Relaxed structures: MgTlO6I

Hydrostatic pressure was applied to MgTlO6I. The atoms and the lattice relaxed at each pressure.

MgTlO6I (P312), relaxed in LDA (our DFT code):
{"group": "P312", "cell": {"a": 5.15, "c": 4.615}, "sites": [["I", "1f", "2/3", "1/3", 0.5], ["Mg", "1d", "1/3", "2/3", 0.5], ["O", "6l", 0.3726, 0.0201, 0.7266], ["Tl", "1a", 0, 0, 0]]}

MgTlO6I (P312), relaxed in r2SCAN+rVV10 (our DFT code):
{"group": "P312", "cell": {"a": 5.173, "c": 4.66}, "sites": [["I", "1f", "2/3", "1/3", 0.5], ["Mg", "1d", "1/3", "2/3", 0.5], ["O", "6l", 0.3739, 0.0224, 0.725], ["Tl", "1a", 0, 0, 0]]}

MgTlO6I (P312), at 4 GPa, relaxed in HSE06 (our DFT code):
{"group": "P312", "cell": {"a": 5.129, "c": 4.622}, "sites": [["I", "1f", "2/3", "1/3", 0.5], ["Mg", "1d", "1/3", "2/3", 0.5], ["O", "6l", 0.3733, 0.0238, 0.7248], ["Tl", "1a", 0, 0, 0]]}

MgTlO6I (P312), at 4 GPa, relaxed in PBEsol (VASP):
{"group": "P312", "cell": {"a": 5.162, "c": 4.608}, "sites": [["I", "1f", "2/3", "1/3", 0.5], ["Mg", "1d", "1/3", "2/3", 0.5], ["O", "6l", 0.3733, 0.0199, 0.728], ["Tl", "1a", 0, 0, 0]]}

MgTlO6I (P312), at 4 GPa, relaxed in r2SCAN (our DFT code):
{"group": "P312", "cell": {"a": 5.146, "c": 4.624}, "sites": [["I", "1f", "2/3", "1/3", 0.5], ["Mg", "1d", "1/3", "2/3", 0.5], ["O", "6l", 0.3737, 0.0217, 0.7261], ["Tl", "1a", 0, 0, 0]]}

MgTlO6I (P312), at 4 GPa, relaxed in LDA (our DFT code):
{"group": "P312", "cell": {"a": 5.114, "c": 4.552}, "sites": [["I", "1f", "2/3", "1/3", 0.5], ["Mg", "1d", "1/3", "2/3", 0.5], ["O", "6l", 0.3725, 0.0188, 0.729], ["Tl", "1a", 0, 0, 0]]}

MgTlO6I (P312), at 4 GPa, relaxed in r2SCAN+rVV10 (our DFT code):
{"group": "P312", "cell": {"a": 5.135, "c": 4.598}, "sites": [["I", "1f", "2/3", "1/3", 0.5], ["Mg", "1d", "1/3", "2/3", 0.5], ["O", "6l", 0.3737, 0.0211, 0.7273], ["Tl", "1a", 0, 0, 0]]}

MgTlO6I (P312), at 8 GPa, relaxed in HSE06 (our DFT code):
{"group": "P312", "cell": {"a": 5.096, "c": 4.567}, "sites": [["I", "1f", "2/3", "1/3", 0.5], ["Mg", "1d", "1/3", "2/3", 0.5], ["O", "6l", 0.3731, 0.0227, 0.7268], ["Tl", "1a", 0, 0, 0]]}

MgTlO6I (P312), at 8 GPa, relaxed in PBEsol (VASP):
{"group": "P312", "cell": {"a": 5.128, "c": 4.548}, "sites": [["I", "1f", "2/3", "1/3", 0.5], ["Mg", "1d", "1/3", "2/3", 0.5], ["O", "6l", 0.3731, 0.0188, 0.7303], ["Tl", "1a", 0, 0, 0]]}

MgTlO6I (P312), at 8 GPa, relaxed in r2SCAN (our DFT code):
{"group": "P312", "cell": {"a": 5.113, "c": 4.568}, "sites": [["I", "1f", "2/3", "1/3", 0.5], ["Mg", "1d", "1/3", "2/3", 0.5], ["O", "6l", 0.3735, 0.0206, 0.7282], ["Tl", "1a", 0, 0, 0]]}

MgTlO6I (P312), at 8 GPa, relaxed in LDA (our DFT code):
{"group": "P312", "cell": {"a": 5.082, "c": 4.497}, "sites": [["I", "1f", "2/3", "1/3", 0.5], ["Mg", "1d", "1/3", "2/3", 0.5], ["O", "6l", 0.3725, 0.0178, 0.7311], ["Tl", "1a", 0, 0, 0]]}

MgTlO6I (P312), at 8 GPa, relaxed in r2SCAN+rVV10 (our DFT code):
{"group": "P312", "cell": {"a": 5.103, "c": 4.544}, "sites": [["I", "1f", "2/3", "1/3", 0.5], ["Mg", "1d", "1/3", "2/3", 0.5], ["O", "6l", 0.3736, 0.02, 0.7293], ["Tl", "1a", 0, 0, 0]]}

MgTlO6I (P312), at 12 GPa, relaxed in HSE06 (our DFT code):
{"group": "P312", "cell": {"a": 5.068, "c": 4.518}, "sites": [["I", "1f", "2/3", "1/3", 0.5], ["Mg", "1d", "1/3", "2/3", 0.5], ["O", "6l", 0.3731, 0.0216, 0.7286], ["Tl", "1a", 0, 0, 0]]}

MgTlO6I (P312), at 12 GPa, relaxed in PBEsol (VASP):
{"group": "P312", "cell": {"a": 5.098, "c": 4.494}, "sites": [["I", "1f", "2/3", "1/3", 0.5], ["Mg", "1d", "1/3", "2/3", 0.5], ["O", "6l", 0.3731, 0.0178, 0.7323], ["Tl", "1a", 0, 0, 0]]}

MgTlO6I (P312), at 12 GPa, relaxed in r2SCAN (our DFT code):
{"group": "P312", "cell": {"a": 5.083, "c": 4.518}, "sites": [["I", "1f", "2/3", "1/3", 0.5], ["Mg", "1d", "1/3", "2/3", 0.5], ["O", "6l", 0.3735, 0.0196, 0.73], ["Tl", "1a", 0, 0, 0]]}

MgTlO6I (P312), at 12 GPa, relaxed in LDA (our DFT code):
{"group": "P312", "cell": {"a": 5.054, "c": 4.448}, "sites": [["I", "1f", "2/3", "1/3", 0.5], ["Mg", "1d", "1/3", "2/3", 0.5], ["O", "6l", 0.3725, 0.0168, 0.733], ["Tl", "1a", 0, 0, 0]]}

MgTlO6I (P312), at 12 GPa, relaxed in r2SCAN+rVV10 (our DFT code):
{"group": "P312", "cell": {"a": 5.074, "c": 4.495}, "sites": [["I", "1f", "2/3", "1/3", 0.5], ["Mg", "1d", "1/3", "2/3", 0.5], ["O", "6l", 0.3736, 0.019, 0.7311], ["Tl", "1a", 0, 0, 0]]}

MgTlO6I (P312), at 16 GPa, relaxed in HSE06 (our DFT code):
{"group": "P312", "cell": {"a": 5.042, "c": 4.473}, "sites": [["I", "1f", "2/3", "1/3", 0.5], ["Mg", "1d", "1/3", "2/3", 0.5], ["O", "6l", 0.3731, 0.0206, 0.7303], ["Tl", "1a", 0, 0, 0]]}

MgTlO6I (P312), at 16 GPa, relaxed in PBEsol (VASP):
{"group": "P312", "cell": {"a": 5.071, "c": 4.446}, "sites": [["I", "1f", "2/3", "1/3", 0.5], ["Mg", "1d", "1/3", "2/3", 0.5], ["O", "6l", 0.3732, 0.0169, 0.7341], ["Tl", "1a", 0, 0, 0]]}

MgTlO6I (P312), at 16 GPa, relaxed in r2SCAN (our DFT code):
{"group": "P312", "cell": {"a": 5.057, "c": 4.472}, "sites": [["I", "1f", "2/3", "1/3", 0.5], ["Mg", "1d", "1/3", "2/3", 0.5], ["O", "6l", 0.3735, 0.0187, 0.7317], ["Tl", "1a", 0, 0, 0]]}

MgTlO6I (P312), at 16 GPa, relaxed in LDA (our DFT code):
{"group": "P312", "cell": {"a": 5.029, "c": 4.403}, "sites": [["I", "1f", "2/3", "1/3", 0.5], ["Mg", "1d", "1/3", "2/3", 0.5], ["O", "6l", 0.3727, 0.0159, 0.7347], ["Tl", "1a", 0, 0, 0]]}

MgTlO6I (P312), at 16 GPa, relaxed in r2SCAN+rVV10 (our DFT code):
{"group": "P312", "cell": {"a": 5.049, "c": 4.45}, "sites": [["I", "1f", "2/3", "1/3", 0.5], ["Mg", "1d", "1/3", "2/3", 0.5], ["O", "6l", 0.3736, 0.0181, 0.7327], ["Tl", "1a", 0, 0, 0]]}
